Relaxed surfaces of SiTi15O32 (I-4m2)

Miller indices refer to the conventional cell with roughly a = 7.5 Å, c = 19.1 Å. A slab's termination, or an adsorbate's site, needn't be the most stable one. Unless it was free, the lattice is the bulk crystal's, which may come from another functional.

A (101) slab (64 O, 2 Si and 30 Ti atoms), relaxed in r2SCAN+U with the first 28 atoms held:
96
Lattice="7.5281 0 0 -3.764 10.2732 0 0 0 27.6551" pbc="T T F"
O -0.001 2.227 6.15
O 3.763 2.251 6.167
O -1.863 7.376 6.177
O 1.861 7.377 6.176
O 0 5.204 6.749
O 1.892 0.075 6.764
O 5.637 0.074 6.763
O 3.764 5.223 6.753
Ti -0.001 0.593 6.93
Ti 3.762 0.635 6.944
Ti -1.878 5.742 6.944
Ti 1.872 5.742 6.944
Ti 0.001 3.381 7.624
O 1.877 3.793 7.578
O 5.649 3.793 7.579
O -0.001 8.947 7.623
O 3.764 8.928 7.583
Ti 3.765 3.435 7.654
Ti -1.877 8.531 7.655
Ti 1.873 8.531 7.654
O 0 1.486 8.48
O 3.765 1.57 8.495
O -1.886 6.619 8.508
O 1.884 6.619 8.508
O 0 3.675 9.657
O 3.764 3.809 9.69
O -1.889 8.793 9.669
O 1.889 8.793 9.669
Ti -0.001 1.89 10.446
Ti 3.763 1.979 10.421
O 1.895 1.511 10.532
O 5.636 1.512 10.533
Ti -1.89 6.967 10.482
Ti 1.891 6.97 10.482
O 3.764 6.45 10.599
O 0.002 6.557 10.577
O 0 0.023 11.085
O 3.765 0.058 11.115
O 1.957 5.075 11.137
O 5.571 5.077 11.136
Ti 0.005 4.714 11.217
Si 3.766 4.78 11.218
Ti -1.867 9.899 11.188
Ti 1.872 9.9 11.188
O 3.767 3.157 11.935
O 0.004 2.925 12.023
O -1.879 8.081 12.007
O 1.885 8.081 12.007
O 3.764 5.216 13.011
O 1.862 0.011 13.139
O 5.665 0.011 13.139
O -0.001 5.129 13.148
Ti 3.764 3.399 13.907
O 1.889 2.976 14.042
O 5.643 2.975 14.042
Ti 0 3.348 13.978
Ti -1.878 8.494 13.961
Ti 1.88 8.495 13.961
O 0.003 8.115 14.054
O 3.767 8.144 14.054
O 3.765 1.498 14.514
O 0.001 1.484 14.635
Ti 3.768 6.23 14.624
O -1.871 6.617 14.552
O 1.874 6.617 14.553
Ti 1.897 1.082 14.673
Ti 5.638 1.083 14.673
Ti 0.003 6.209 14.669
O 0.004 4.441 15.535
O 3.768 4.507 15.461
O -1.842 9.599 15.536
O 1.85 9.599 15.536
O 3.766 6.765 16.538
O 1.945 1.541 16.615
O 5.584 1.541 16.615
O 0 6.658 16.603
O 1.902 4.459 17.586
O 5.633 4.46 17.587
Ti 0.002 4.815 17.551
Ti 3.766 4.976 17.558
O 3.767 9.393 17.582
Ti -1.864 9.95 17.557
Ti 1.869 9.95 17.558
O 0.003 9.543 17.732
Si 3.767 7.693 17.916
Ti 1.915 2.492 18.127
Ti 5.618 2.492 18.127
Ti 0.004 7.57 18.117
O -1.977 8.048 18.169
O 1.981 8.047 18.167
O 0.002 2.995 18.302
O 3.766 3.038 18.391
O 3.767 6.276 18.84
O 1.83 0.862 18.964
O 5.709 0.862 18.964
O 0.006 6.002 18.991
